Relaxed crystal structures

LuCu3Ga2 (Cmmm), relaxed in r2SCAN:
{"group": "Cmmm", "cell": {"a": 5.112, "b": 8.631, "c": 4.086}, "sites": [["Lu", "2a", 0, 0, 0], ["Cu", "4i", 0, 0.3369, 0], ["Cu", "2c", 0.5, 0, 0.5], ["Ga", "4f", 0.25, 0.25, 0.5]]}

Li9Lu (R-3m), no spin, relaxed in r2SCAN:
{"group": "R-3m", "cell": {"a": 4.913, "c": 31.007}, "sites": [["Lu", "3a", 0, 0, 0], ["Li", "3b", 0, 0, 0.5], ["Li", "6c", 0, 0, 0.1051], ["Li", "6c", 0, 0, 0.2017], ["Li", "6c", 0, 0, 0.2935], ["Li", "6c", 0, 0, 0.3982]]}

LuHg8Ga (R-3m), relaxed in r2SCAN:
{"group": "R-3m", "cell": {"a": 4.949, "c": 33.294}, "sites": [["Lu", "3a", 0, 0, 0], ["Ga", "3b", 0, 0, 0.5], ["Hg", "6c", 0, 0, 0.0972], ["Hg", "6c", 0, 0, 0.1965], ["Hg", "6c", 0, 0, 0.2954], ["Hg", "6c", 0, 0, 0.3907]]}

Li2LuGa (Fm-3m), relaxed in r2SCAN:
{"group": "Fm-3m", "cell": {"a": 6.458}, "sites": [["Lu", "4a", 0, 0, 0], ["Ga", "4b", 0.5, 0.5, 0.5], ["Li", "8c", 0.25, 0.25, 0.25]]}

LuMg2Ga2 (I4/mmm), relaxed in r2SCAN:
{"group": "I4/mmm", "cell": {"a": 4.181, "c": 11.745}, "sites": [["Lu", "2a", 0, 0, 0], ["Mg", "4d", 0, 0.5, 0.25], ["Ga", "4e", 0, 0, 0.3985]]}
